Relaxed crystal structures

CuAlO2 (P63/mmc), relaxed in PBE:
{"group": "P6_3/mmc", "cell": {"a": 2.882, "c": 11.396}, "sites": [["Cu", "2c", "1/3", "2/3", 0.25], ["Al", "2a", 0, 0, 0], ["O", "4f", "1/3", "2/3", 0.085]]}

RbScO2 (P63/mmc), relaxed in PBE:
{"group": "P6_3/mmc", "cell": {"a": 3.279, "c": 12.866}, "sites": [["Rb", "2c", "1/3", "2/3", 0.25], ["Sc", "2a", 0, 0, 0], ["O", "4f", "1/3", "2/3", 0.5838]]}

YInO2 (P63/mmc), relaxed in PBE:
{"group": "P6_3/mmc", "cell": {"a": 3.465, "c": 12.977}, "sites": [["In", "2c", "1/3", "2/3", 0.25], ["Y", "2a", 0, 0, 0], ["O", "4f", "1/3", "2/3", 0.5869]]}

YInO2 (P63mc), no spin, relaxed in PBE:
{"group": "P6_3mc", "cell": {"a": 3.479, "c": 13.895}, "sites": [["In", "2b", "1/3", "2/3", 0.215], ["Y", "2a", 0, 0, -0.0053], ["O", "2b", "1/3", "2/3", 0.5956], ["O", "2b", "1/3", "2/3", 0.9332]]}

CsScO2 (P63/mmc), no spin, relaxed in PBE:
{"group": "P6_3/mmc", "cell": {"a": 3.355, "c": 13.464}, "sites": [["Cs", "2c", "1/3", "2/3", 0.25], ["Sc", "2a", 0, 0, 0], ["O", "4f", "1/3", "2/3", 0.5782]]}

BaCaO2 (P63/mmc), relaxed in PBE:
{"group": "P6_3/mmc", "cell": {"a": 3.614, "c": 12.217}, "sites": [["Ba", "2c", "1/3", "2/3", 0.25], ["Ca", "2a", 0, 0, 0], ["O", "4f", "1/3", "2/3", 0.6103]]}
